Relaxed surfaces of RuSn2Sr4O10 (P21/c)

Miller indices refer to the conventional cell with roughly a = 14.6 Å, b = 5.7 Å, c = 5.7 Å, beta = 101.2°. A slab's termination, or an adsorbate's site, needn't be the most stable one. Unless it was free, the lattice is the bulk crystal's, which may come from another functional.

A (100) slab (20 O, 2 Ru, 4 Sn and 8 Sr atoms, net moment 4 μB), relaxed in r2SCAN:
34
Lattice="5.6335 0 0 0 5.6572 0 0 0 27.5914" pbc="T T F"
O 5.568 0.244 7.719
O 2.751 2.585 7.719
Sr 2.977 0.076 7.875
Sr 0.16 2.753 7.875
O 4.524 3.952 9.594
O 1.708 4.534 9.594
Sn 2.831 2.831 9.753
Sn 0.014 5.655 9.753
O 3.946 1.125 9.995
O 1.129 1.704 9.995
O 2.875 3.135 11.811
O 0.058 5.351 11.811
Sr 5.525 2.832 11.887
Sr 2.709 5.654 11.887
O 4.127 1.315 13.584
O 1.31 1.514 13.584
Ru 0 0 13.796
Ru 2.817 2.829 13.796
O 4.323 4.144 14.008
O 1.507 4.342 14.008
Sr 2.925 0.003 15.704
Sr 0.108 2.825 15.704
O 5.575 0.306 15.78
O 2.758 2.523 15.78
O 4.505 3.953 17.596
O 1.688 4.532 17.596
Sn 5.619 0.002 17.838
Sn 2.803 2.826 17.838
O 3.926 1.124 17.997
O 1.109 1.705 17.997
Sr 5.473 2.904 19.717
Sr 2.657 5.581 19.717
O 2.883 3.072 19.872
O 0.066 5.413 19.872
